Relaxed structures from a DFT study of Zn at the Σ7 (321)[-111] symmetric tilt grain boundary in bcc Mo

They can include metastable forms and reference structures, such as a clean host or a free molecule. Learned potentials proposed many of the starting structures, and made any amorphous part.

A periodic cell (Mo149Zn), relaxed in r2SCAN with the first 20 atoms held:
150
Lattice="7.2764 6.8065 0 -6.3669 6.8065 0 0 0 25.7458" pbc="T T T"
Mo -0.894 1.156 0.536
Mo -4.533 7.961 0.536
Mo -1.804 7.962 0.536
Mo 0.925 7.962 0.536
Mo 3.654 7.962 0.536
Mo -1.869 3.673 0.943
Mo 0.859 3.672 0.943
Mo 3.588 3.673 0.943
Mo -0.05 10.479 0.943
Mo 2.678 10.479 0.943
Mo 0.036 1.312 23.963
Mo -3.602 8.119 23.963
Mo -0.873 8.119 23.963
Mo 1.855 8.119 23.963
Mo 4.584 8.119 23.963
Mo -2.767 5.698 24.999
Mo -0.039 5.698 24.999
Mo 2.69 5.698 24.999
Mo 5.419 5.698 24.999
Mo 1.78 12.504 24.999
Mo -5.475 5.997 2.047
Mo -2.746 5.996 2.046
Mo -0.018 5.998 2.047
Mo 2.711 5.997 2.047
Mo 5.439 5.996 2.047
Mo -0.022 1.683 2.902
Mo -3.66 8.49 2.9
Mo -0.931 8.489 2.901
Mo 1.798 8.49 2.901
Mo 4.525 8.49 2.902
Mo -3.651 4.068 3.641
Mo -0.921 4.068 3.641
Mo 1.808 4.069 3.638
Mo -1.831 10.875 3.641
Mo 0.897 10.874 3.642
Mo -4.583 6.5 4.543
Mo -1.852 6.503 4.542
Mo 0.877 6.501 4.542
Mo 3.605 6.502 4.545
Mo 6.333 6.501 4.544
Mo -1.853 2.134 5.38
Mo 0.877 2.133 5.378
Mo -2.76 8.941 5.38
Mo -0.029 8.942 5.38
Mo 2.696 8.942 5.382
Mo -2.754 4.552 6.197
Mo -0.021 4.553 6.196
Mo 2.708 4.552 6.2
Mo -0.934 11.358 6.199
Mo 1.792 11.36 6.202
Mo -0.03 0.187 7.059
Mo -3.666 6.991 7.054
Mo -0.933 6.991 7.056
Mo 1.797 6.994 7.061
Mo 4.521 6.991 7.059
Mo -0.94 2.614 7.925
Mo 1.789 2.614 7.921
Mo -1.845 9.421 7.926
Mo 0.878 9.42 7.931
Mo 3.606 9.417 7.931
Mo -4.573 5.022 8.711
Mo -1.836 5.027 8.706
Mo 0.891 5.021 8.702
Mo 3.616 5.023 8.722
Mo -0.037 11.829 8.731
Mo -5.479 7.485 9.566
Mo -2.744 7.492 9.56
Mo -0.009 7.488 9.574
Mo 2.704 7.482 9.578
Mo 5.433 7.485 9.578
Mo -2.746 3.063 10.534
Mo -0.022 3.063 10.533
Mo 2.708 3.058 10.514
Mo -0.926 9.868 10.557
Mo 1.804 9.869 10.551
Mo -3.685 5.474 11.1
Mo -0.964 5.475 11.09
Mo 1.738 5.464 11.113
Mo 4.438 5.475 11.146
Mo 0.847 12.282 11.111
Mo -0.886 1.121 12.118
Mo -4.539 7.906 12.101
Mo -1.797 7.909 12.121
Mo 0.951 7.895 12.143
Mo 3.685 7.918 12.159
Mo -2.749 5.693 13.413
Mo -0.005 5.666 13.406
Zn 2.752 5.67 13.44
Mo 5.457 5.689 13.411
Mo 1.814 12.49 13.412
Mo -2.624 9.94 13.709
Mo -1.745 3.179 13.801
Mo 0.997 3.229 13.784
Mo 0.068 9.966 13.802
Mo 2.793 9.972 13.812
Mo -1.787 7.644 14.904
Mo 0.968 7.614 14.893
Mo -4.522 7.659 14.904
Mo 3.697 7.672 14.906
Mo 6.406 7.662 14.905
Mo 4.533 5.159 15.719
Mo -3.611 5.141 15.763
Mo -0.889 5.135 15.77
Mo 1.826 5.136 15.779
Mo 0.929 11.947 15.756
Mo 0.011 2.754 16.5
Mo 2.743 2.76 16.499
Mo -0.888 9.556 16.479
Mo 1.834 9.563 16.503
Mo 4.559 9.558 16.512
Mo -5.424 7.122 17.401
Mo -2.698 7.13 17.401
Mo 0.035 7.127 17.395
Mo 2.762 7.118 17.408
Mo 5.493 7.121 17.403
Mo -1.787 4.683 18.24
Mo 3.671 4.676 18.234
Mo 0.017 11.486 18.22
Mo 2.754 11.483 18.236
Mo 0.938 4.675 18.252
Mo -0.893 2.257 19.057
Mo 1.837 2.258 19.057
Mo -1.8 9.065 19.053
Mo 0.924 9.061 19.055
Mo 3.655 9.061 19.056
Mo -3.619 6.619 19.916
Mo -0.891 6.615 19.914
Mo 1.841 6.619 19.913
Mo 4.57 6.616 19.916
Mo 0.93 13.423 19.916
Mo -2.711 4.186 20.787
Mo 0.02 4.186 20.79
Mo 2.751 4.185 20.783
Mo -0.889 10.991 20.784
Mo 1.836 10.993 20.782
Mo 0.919 1.773 21.57
Mo -2.719 8.58 21.566
Mo 0.01 8.58 21.567
Mo 2.738 8.58 21.568
Mo 5.467 8.579 21.57
Mo -4.543 6.108 22.432
Mo -1.816 6.108 22.433
Mo 0.914 6.108 22.431
Mo 3.641 6.107 22.431
Mo 6.37 6.108 22.432
Mo -0.913 3.729 23.401
Mo 1.815 3.729 23.404
Mo -1.825 10.536 23.401
Mo 0.903 10.536 23.401
Mo 3.632 10.535 23.399

A periodic cell (Mo149Zn), relaxed in r2SCAN with the first 20 atoms held:
150
Lattice="7.2764 6.8065 0 -6.3669 6.8065 0 0 0 25.7458" pbc="T T T"
Mo -0.894 1.156 0.536
Mo -4.533 7.961 0.536
Mo -1.804 7.962 0.536
Mo 0.925 7.962 0.536
Mo 3.654 7.962 0.536
Mo -1.869 3.673 0.943
Mo 0.859 3.672 0.943
Mo 3.588 3.673 0.943
Mo -0.05 10.479 0.943
Mo 2.678 10.479 0.943
Mo 0.036 1.312 23.963
Mo -3.602 8.119 23.963
Mo -0.873 8.119 23.963
Mo 1.855 8.119 23.963
Mo 4.584 8.119 23.963
Mo -2.767 5.698 24.999
Mo -0.039 5.698 24.999
Mo 2.69 5.698 24.999
Mo 5.419 5.698 24.999
Mo 1.78 12.504 24.999
Mo -5.483 6.01 2.049
Mo -2.754 6.01 2.048
Mo -0.026 6.011 2.044
Mo 2.705 6.012 2.048
Mo 5.431 6.009 2.048
Mo -0.031 1.704 2.898
Mo -3.67 8.51 2.9
Mo -0.94 8.513 2.901
Mo 1.789 8.514 2.901
Mo 4.519 8.514 2.899
Mo -3.661 4.096 3.644
Mo -0.931 4.095 3.639
Mo 1.797 4.093 3.63
Mo -1.839 10.9 3.641
Mo 0.89 10.9 3.643
Mo -4.59 6.533 4.543
Mo -1.862 6.536 4.542
Mo 0.867 6.536 4.543
Mo 3.595 6.536 4.543
Mo 6.325 6.533 4.544
Mo -1.862 2.173 5.383
Mo 0.865 2.175 5.384
Mo -2.773 8.982 5.381
Mo -0.045 8.985 5.381
Mo 2.685 8.982 5.381
Mo -2.767 4.596 6.202
Mo -0.031 4.599 6.19
Mo 2.698 4.596 6.182
Mo -0.941 11.401 6.196
Mo 1.771 11.406 6.214
Mo 4.51 7.046 7.048
Mo -0.035 0.233 7.053
Mo -3.679 7.042 7.057
Mo -0.951 7.053 7.057
Mo 1.776 7.058 7.052
Mo -0.957 2.662 7.925
Mo 1.773 2.666 7.93
Mo -1.864 9.479 7.933
Mo 0.873 9.473 7.943
Mo 3.594 9.48 7.93
Mo -4.595 5.083 8.718
Mo -1.853 5.079 8.7
Mo 0.866 5.068 8.679
Mo 3.572 5.065 8.651
Mo -0.074 11.898 8.745
Mo 2.733 7.534 9.574
Mo -5.473 7.574 9.575
Mo -2.762 7.57 9.569
Mo -0.036 7.57 9.567
Mo 5.454 7.581 9.552
Mo -2.753 3.13 10.551
Mo -0.008 3.13 10.555
Mo 2.733 3.166 10.589
Mo -0.911 9.914 10.6
Mo 1.794 9.934 10.561
Mo 1.718 5.558 11.04
Zn 4.405 5.566 11.019
Mo -3.697 5.542 11.079
Mo -0.979 5.547 11.07
Mo 0.805 12.343 11.113
Mo -0.908 1.118 12.12
Mo -4.534 7.93 12.138
Mo -1.801 7.923 12.139
Mo 0.946 7.922 12.132
Mo 3.664 7.94 12.127
Mo 2.782 5.579 13.311
Mo -2.731 5.625 13.39
Mo 0.02 5.618 13.379
Mo 5.491 5.553 13.353
Mo 1.835 12.432 13.396
Mo -1.753 3.112 13.824
Mo 0.966 3.103 13.824
Mo -2.675 9.903 13.847
Mo 0.069 9.914 13.808
Mo 2.806 9.917 13.826
Mo -4.511 7.573 14.917
Mo -1.771 7.573 14.916
Mo 0.968 7.561 14.9
Mo 3.684 7.565 14.889
Mo 6.396 7.561 14.892
Mo 1.865 5.092 15.734
Mo 4.597 5.086 15.72
Mo -3.599 5.089 15.763
Mo -0.871 5.086 15.752
Mo 0.944 11.894 15.756
Mo 0.028 2.701 16.503
Mo 2.758 2.704 16.508
Mo -0.876 9.505 16.504
Mo 1.847 9.503 16.499
Mo 4.577 9.503 16.499
Mo -5.416 7.075 17.402
Mo -2.683 7.074 17.406
Mo 0.05 7.07 17.399
Mo 2.781 7.066 17.39
Mo 5.502 7.071 17.394
Mo -1.778 4.634 18.237
Mo 0.95 4.635 18.232
Mo 3.677 4.635 18.232
Mo 0.037 11.441 18.235
Mo 2.768 11.439 18.236
Mo -0.883 2.218 19.056
Mo 1.846 2.218 19.058
Mo -1.79 9.025 19.057
Mo 0.941 9.021 19.055
Mo 3.666 9.022 19.054
Mo -3.609 6.585 19.917
Mo -0.88 6.584 19.915
Mo 1.848 6.584 19.914
Mo 4.577 6.585 19.914
Mo 0.937 13.391 19.916
Mo -2.701 4.16 20.786
Mo 0.028 4.16 20.787
Mo 2.757 4.16 20.781
Mo -0.882 10.966 20.784
Mo 1.847 10.965 20.786
Mo 0.925 1.752 21.568
Mo -2.712 8.558 21.568
Mo 0.017 8.557 21.568
Mo 2.745 8.558 21.567
Mo 5.472 8.557 21.567
Mo -4.539 6.094 22.433
Mo -1.81 6.094 22.434
Mo 0.919 6.094 22.432
Mo 3.646 6.093 22.432
Mo 6.375 6.093 22.433
Mo -0.91 3.721 23.404
Mo 1.817 3.722 23.406
Mo -1.821 10.529 23.402
Mo 0.908 10.528 23.403
Mo 3.638 10.528 23.405

A periodic cell (Mo149Zn), relaxed in r2SCAN with the first 20 atoms held:
150
Lattice="7.2764 6.8065 0 -6.3669 6.8065 0 0 0 25.7458" pbc="T T T"
Mo -0.894 1.156 0.536
Mo -4.533 7.961 0.536
Mo -1.804 7.962 0.536
Mo 0.925 7.962 0.536
Mo 3.654 7.962 0.536
Mo -1.869 3.673 0.943
Mo 0.859 3.672 0.943
Mo 3.588 3.673 0.943
Mo -0.05 10.479 0.943
Mo 2.678 10.479 0.943
Mo 0.036 1.312 23.963
Mo -3.602 8.119 23.963
Mo -0.873 8.119 23.963
Mo 1.855 8.119 23.963
Mo 4.584 8.119 23.963
Mo -2.767 5.698 24.999
Mo -0.039 5.698 24.999
Mo 2.69 5.698 24.999
Mo 5.419 5.698 24.999
Mo 1.78 12.504 24.999
Mo -5.47 5.996 2.045
Mo -2.739 5.994 2.041
Mo -0.013 5.994 2.045
Mo 2.715 5.995 2.044
Mo 5.443 5.996 2.045
Mo -0.016 1.681 2.898
Mo -3.654 8.486 2.9
Mo -0.927 8.486 2.9
Mo 1.802 8.486 2.9
Mo 4.531 8.487 2.898
Mo -3.644 4.066 3.638
Mo -0.915 4.065 3.641
Mo 1.814 4.065 3.64
Mo -1.825 10.871 3.639
Mo 0.902 10.87 3.638
Mo -4.571 6.497 4.536
Mo -1.843 6.498 4.543
Mo 0.887 6.498 4.541
Mo 3.612 6.498 4.543
Mo 6.342 6.499 4.539
Mo -1.84 2.133 5.375
Mo 0.89 2.128 5.381
Mo -2.751 8.937 5.382
Mo -0.021 8.937 5.378
Mo 2.708 8.937 5.375
Mo -0.008 4.549 6.199
Mo 2.716 4.549 6.194
Mo -2.739 4.55 6.199
Mo -0.922 11.354 6.197
Mo 1.807 11.357 6.195
Mo -0.012 0.185 7.052
Mo -3.648 6.987 7.054
Mo -0.918 6.986 7.057
Mo 1.797 6.99 7.066
Mo 4.534 6.989 7.052
Mo -0.922 2.611 7.921
Mo 1.806 2.613 7.926
Mo -1.837 9.416 7.922
Mo 0.899 9.411 7.916
Mo 3.623 9.414 7.917
Mo -4.56 5.015 8.704
Mo -1.824 5.016 8.704
Mo 0.912 5.013 8.718
Mo 3.628 5.024 8.709
Mo -0.01 11.829 8.701
Mo -5.461 7.484 9.566
Mo -2.743 7.479 9.552
Mo -0.026 7.49 9.606
Mo 2.729 7.479 9.566
Mo 5.455 7.488 9.569
Mo -2.73 3.057 10.52
Mo 0.003 3.065 10.519
Mo -0.879 9.893 10.471
Mo 1.832 9.884 10.52
Mo 2.754 3.023 10.569
Mo -3.672 5.487 11.101
Mo -0.951 5.459 11.094
Mo 1.787 5.46 11.109
Mo 4.51 5.463 11.111
Mo 0.872 12.275 11.099
Mo -0.86 1.115 12.12
Mo -4.552 7.897 12.123
Mo 1.014 7.938 12.12
Mo 3.669 7.92 12.122
Zn -1.751 7.961 12.116
Mo -2.758 5.689 13.418
Mo -0.03 5.733 13.404
Mo 2.703 5.696 13.426
Mo 5.446 5.701 13.42
Mo 1.795 12.489 13.419
Mo -1.773 3.184 13.788
Mo 0.938 3.194 13.788
Mo -2.734 10.017 13.795
Mo 0.05 9.971 13.77
Mo 2.768 9.98 13.817
Mo -4.553 7.651 14.919
Mo -1.826 7.674 14.864
Mo 0.918 7.655 14.917
Mo 3.65 7.658 14.923
Mo 6.37 7.655 14.914
Mo -3.621 5.148 15.758
Mo 1.823 5.148 15.767
Mo 4.557 5.145 15.768
Mo -0.897 5.151 15.762
Mo 0.918 11.947 15.771
Mo -0.004 2.764 16.503
Mo 2.723 2.765 16.489
Mo -0.916 9.563 16.5
Mo 1.816 9.57 16.505
Mo 4.548 9.571 16.512
Mo -5.439 7.127 17.407
Mo -2.714 7.13 17.394
Mo 0.009 7.131 17.394
Mo 2.745 7.126 17.409
Mo 5.477 7.126 17.41
Mo -1.804 4.685 18.24
Mo 0.923 4.682 18.244
Mo 3.653 4.684 18.242
Mo 0.013 11.487 18.243
Mo 2.744 11.492 18.246
Mo -0.902 2.26 19.063
Mo 1.825 2.259 19.059
Mo -1.815 9.066 19.055
Mo 0.914 9.067 19.06
Mo 3.644 9.068 19.061
Mo -3.627 6.621 19.92
Mo -0.902 6.622 19.917
Mo 1.827 6.622 19.918
Mo 4.558 6.62 19.921
Mo 0.92 13.428 19.923
Mo -2.716 4.19 20.789
Mo 0.012 4.189 20.788
Mo 2.741 4.188 20.787
Mo -0.898 10.993 20.788
Mo 1.831 10.994 20.785
Mo 0.914 1.776 21.57
Mo -2.726 8.583 21.572
Mo 0.002 8.584 21.57
Mo 2.731 8.582 21.571
Mo 5.461 8.584 21.572
Mo -4.547 6.109 22.433
Mo -1.818 6.11 22.432
Mo 0.908 6.109 22.433
Mo 3.638 6.11 22.433
Mo 6.367 6.109 22.433
Mo -0.919 3.73 23.403
Mo 1.81 3.731 23.403
Mo -1.828 10.537 23.402
Mo 0.901 10.536 23.405
Mo 3.629 10.537 23.401

A periodic cell (Mo149Zn), relaxed in r2SCAN with the first 20 atoms held:
150
Lattice="7.2764 6.8065 0 -6.3669 6.8065 0 0 0 25.7458" pbc="T T T"
Mo -0.894 1.156 0.536
Mo -4.533 7.961 0.536
Mo -1.804 7.962 0.536
Mo 0.925 7.962 0.536
Mo 3.654 7.962 0.536
Mo -1.869 3.673 0.943
Mo 0.859 3.672 0.943
Mo 3.588 3.673 0.943
Mo -0.05 10.479 0.943
Mo 2.678 10.479 0.943
Mo 0.036 1.312 23.963
Mo -3.602 8.119 23.963
Mo -0.873 8.119 23.963
Mo 1.855 8.119 23.963
Mo 4.584 8.119 23.963
Mo -2.767 5.698 24.999
Mo -0.039 5.698 24.999
Mo 2.69 5.698 24.999
Mo 5.419 5.698 24.999
Mo 1.78 12.504 24.999
Mo -5.474 5.995 2.046
Mo -2.746 5.995 2.045
Mo -0.018 5.996 2.045
Mo 2.71 5.996 2.046
Mo 5.44 5.995 2.044
Mo -0.022 1.68 2.9
Mo -3.659 8.487 2.9
Mo -0.93 8.487 2.901
Mo 1.797 8.487 2.901
Mo 4.525 8.487 2.9
Mo -3.65 4.067 3.64
Mo -0.921 4.066 3.638
Mo 1.806 4.066 3.639
Mo -1.832 10.872 3.64
Mo 0.897 10.873 3.638
Mo -4.58 6.498 4.541
Mo -1.851 6.5 4.543
Mo 0.877 6.498 4.543
Mo 3.605 6.499 4.542
Mo 6.334 6.499 4.541
Mo -1.852 2.132 5.376
Mo 0.879 2.132 5.377
Mo -2.759 8.939 5.377
Mo -0.032 8.939 5.378
Mo 2.696 8.938 5.378
Mo -2.75 4.55 6.196
Mo -0.024 4.55 6.198
Mo 2.706 4.55 6.197
Mo -0.933 11.355 6.196
Mo 1.796 11.356 6.197
Mo -0.027 0.183 7.05
Mo -3.662 6.989 7.053
Mo -0.937 6.99 7.06
Mo 1.79 6.991 7.059
Mo 4.519 6.99 7.054
Mo -0.938 2.61 7.919
Mo 1.792 2.608 7.919
Mo -1.848 9.414 7.925
Mo 0.879 9.415 7.925
Mo 3.608 9.418 7.921
Mo -4.567 5.023 8.703
Mo -1.838 5.022 8.717
Mo 0.888 5.022 8.712
Mo 3.612 5.02 8.711
Mo -0.029 11.825 8.706
Mo -5.476 7.477 9.561
Mo -2.744 7.483 9.579
Mo -0.023 7.483 9.586
Mo 2.707 7.482 9.571
Mo 5.435 7.484 9.563
Mo -2.743 3.061 10.524
Mo -0.019 3.06 10.512
Mo 2.707 3.056 10.523
Mo -0.931 9.862 10.539
Mo 1.802 9.873 10.525
Mo -3.681 5.466 11.113
Mo -0.953 5.461 11.123
Mo 1.756 5.457 11.121
Mo 4.489 5.462 11.108
Mo 0.858 12.278 11.092
Mo -0.898 1.102 12.116
Mo -4.544 7.907 12.099
Mo 0.933 7.925 12.122
Mo 3.658 7.916 12.115
Mo -1.817 7.925 12.174
Mo -2.767 5.682 13.426
Mo 2.69 5.708 13.431
Mo 5.447 5.692 13.419
Mo 1.788 12.471 13.414
Mo -0.061 5.758 13.461
Mo 0.95 3.186 13.749
Mo -2.723 10.037 13.681
Mo -1.775 3.184 13.783
Mo 0.005 9.953 13.838
Mo 2.766 9.97 13.782
Mo -4.542 7.637 14.887
Zn -1.768 7.687 14.92
Mo 0.978 7.667 14.938
Mo 3.667 7.657 14.92
Mo 6.403 7.66 14.909
Mo -0.897 5.138 15.778
Mo 1.838 5.148 15.77
Mo -3.612 5.158 15.773
Mo 4.57 5.155 15.768
Mo 0.935 11.954 15.772
Mo 2.775 2.725 16.444
Mo 0.022 2.762 16.496
Mo -0.878 9.588 16.521
Mo 1.845 9.575 16.518
Mo 4.559 9.563 16.505
Mo -5.424 7.127 17.399
Mo -2.711 7.119 17.433
Mo 0 7.138 17.377
Mo 2.764 7.124 17.415
Mo 5.495 7.131 17.405
Mo -1.789 4.674 18.249
Mo 0.951 4.668 18.23
Mo 3.666 4.683 18.238
Mo 0.029 11.492 18.246
Mo 2.753 11.482 18.246
Mo -0.889 2.263 19.055
Mo 1.836 2.266 19.054
Mo -1.803 9.068 19.058
Mo 0.929 9.063 19.065
Mo 3.658 9.063 19.065
Mo -3.614 6.62 19.918
Mo -0.885 6.616 19.922
Mo 1.83 6.621 19.907
Mo 4.569 6.618 19.919
Mo 0.935 13.43 19.919
Mo -2.708 4.189 20.785
Mo 0.022 4.187 20.787
Mo 2.748 4.185 20.786
Mo -0.889 10.993 20.785
Mo 1.84 10.995 20.787
Mo 0.922 1.772 21.564
Mo -2.719 8.582 21.565
Mo 0.011 8.582 21.569
Mo 2.74 8.58 21.57
Mo 5.47 8.582 21.572
Mo -4.543 6.108 22.437
Mo -1.813 6.111 22.428
Mo 0.916 6.108 22.433
Mo 3.642 6.11 22.43
Mo 6.371 6.109 22.434
Mo -0.914 3.73 23.397
Mo 1.815 3.73 23.401
Mo -1.824 10.536 23.402
Mo 0.903 10.535 23.402
Mo 3.632 10.537 23.402

A periodic cell (Mo149Zn), relaxed in r2SCAN with the first 20 atoms held:
150
Lattice="7.2764 6.8065 0 -6.3669 6.8065 0 0 0 25.7458" pbc="T T T"
Mo -0.894 1.156 0.536
Mo -4.533 7.961 0.536
Mo -1.804 7.962 0.536
Mo 0.925 7.962 0.536
Mo 3.654 7.962 0.536
Mo -1.869 3.673 0.943
Mo 0.859 3.672 0.943
Mo 3.588 3.673 0.943
Mo -0.05 10.479 0.943
Mo 2.678 10.479 0.943
Mo 0.036 1.312 23.963
Mo -3.602 8.119 23.963
Mo -0.873 8.119 23.963
Mo 1.855 8.119 23.963
Mo 4.584 8.119 23.963
Mo -2.767 5.698 24.999
Mo -0.039 5.698 24.999
Mo 2.69 5.698 24.999
Mo 5.419 5.698 24.999
Mo 1.78 12.504 24.999
Mo -5.471 5.998 2.045
Mo -2.741 5.998 2.044
Mo -0.012 5.998 2.044
Mo 2.716 5.999 2.045
Mo 5.444 5.997 2.045
Mo -0.016 1.686 2.9
Mo -3.654 8.492 2.899
Mo -0.926 8.493 2.899
Mo 1.803 8.492 2.899
Mo 4.532 8.492 2.899
Mo -3.643 4.072 3.64
Mo -0.914 4.072 3.639
Mo 1.814 4.072 3.638
Mo -1.825 10.878 3.64
Mo 0.905 10.878 3.639
Mo -4.57 6.507 4.54
Mo -1.841 6.507 4.541
Mo 0.887 6.506 4.542
Mo 3.616 6.507 4.541
Mo 6.344 6.507 4.541
Mo -1.84 2.141 5.377
Mo 0.889 2.142 5.376
Mo -2.748 8.948 5.377
Mo -0.02 8.947 5.377
Mo 2.708 8.948 5.377
Mo -2.738 4.56 6.195
Mo -0.009 4.559 6.197
Mo 2.719 4.56 6.199
Mo -0.919 11.366 6.195
Mo 1.809 11.365 6.196
Mo -0.012 0.195 7.053
Mo -3.651 7.002 7.052
Mo -0.921 7.001 7.054
Mo 1.807 7.001 7.053
Mo 4.535 7.002 7.055
Mo -0.922 2.623 7.921
Mo 1.807 2.623 7.922
Mo -1.83 9.428 7.923
Mo 0.898 9.427 7.923
Mo 3.625 9.427 7.922
Mo -4.551 5.034 8.704
Mo -1.824 5.034 8.706
Mo 0.906 5.033 8.713
Mo 3.632 5.032 8.709
Mo -0.007 11.84 8.707
Mo -5.456 7.503 9.566
Mo -2.726 7.5 9.567
Mo 0.005 7.496 9.571
Mo 2.733 7.495 9.574
Mo 5.458 7.499 9.569
Mo -2.722 3.073 10.533
Mo 0.004 3.076 10.53
Mo 2.735 3.081 10.53
Mo -0.902 9.88 10.534
Mo 1.825 9.881 10.53
Mo -3.671 5.484 11.095
Mo -0.943 5.482 11.1
Mo 1.8 5.484 11.121
Mo 4.524 5.484 11.118
Mo 0.875 12.288 11.095
Mo -0.881 1.095 12.13
Mo -4.508 7.92 12.119
Mo -1.784 7.917 12.116
Mo 0.955 7.913 12.13
Mo 3.679 7.92 12.128
Mo -2.749 5.686 13.418
Mo -0.001 5.688 13.41
Mo 5.467 5.676 13.408
Mo 1.802 12.493 13.41
Mo 2.759 5.664 13.469
Mo 0.953 3.143 13.793
Mo -1.766 3.169 13.811
Mo 0.057 9.948 13.81
Mo -2.703 9.964 13.786
Mo 2.787 9.97 13.791
Mo -4.534 7.64 14.911
Mo -1.801 7.629 14.922
Mo 0.937 7.636 14.916
Mo 3.647 7.649 14.909
Mo 6.362 7.626 14.932
Mo -3.633 5.134 15.77
Mo -0.894 5.133 15.768
Mo 1.785 5.138 15.791
Zn 4.492 5.12 15.8
Mo 0.943 11.935 15.753
Mo 0.008 2.746 16.506
Mo 2.764 2.785 16.491
Mo -0.882 9.524 16.509
Mo 1.821 9.555 16.504
Mo 4.546 9.563 16.509
Mo -5.429 7.129 17.401
Mo -2.71 7.115 17.408
Mo 0.017 7.125 17.415
Mo 2.774 7.095 17.395
Mo 5.492 7.136 17.423
Mo -1.801 4.672 18.239
Mo -0.015 11.489 18.194
Mo 2.745 11.479 18.245
Mo 0.922 4.666 18.257
Mo 3.636 4.663 18.286
Mo -0.906 2.245 19.061
Mo 1.823 2.25 19.061
Mo -1.809 9.059 19.065
Mo 0.93 9.054 19.057
Mo 3.644 9.064 19.062
Mo -3.626 6.612 19.918
Mo -0.9 6.62 19.921
Mo 1.828 6.623 19.922
Mo 4.56 6.614 19.926
Mo 0.924 13.418 19.922
Mo -2.715 4.181 20.788
Mo 0.014 4.186 20.792
Mo 2.741 4.18 20.797
Mo -0.893 10.989 20.792
Mo 1.821 10.993 20.772
Mo 0.912 1.77 21.563
Mo -2.726 8.582 21.569
Mo 0.006 8.581 21.571
Mo 2.732 8.58 21.572
Mo 5.462 8.576 21.568
Mo -4.547 6.105 22.433
Mo -1.818 6.108 22.435
Mo 0.911 6.106 22.431
Mo 3.638 6.107 22.431
Mo 6.369 6.107 22.432
Mo -0.918 3.729 23.405
Mo 1.811 3.729 23.411
Mo -1.827 10.535 23.4
Mo 0.903 10.536 23.405
Mo 3.63 10.535 23.399
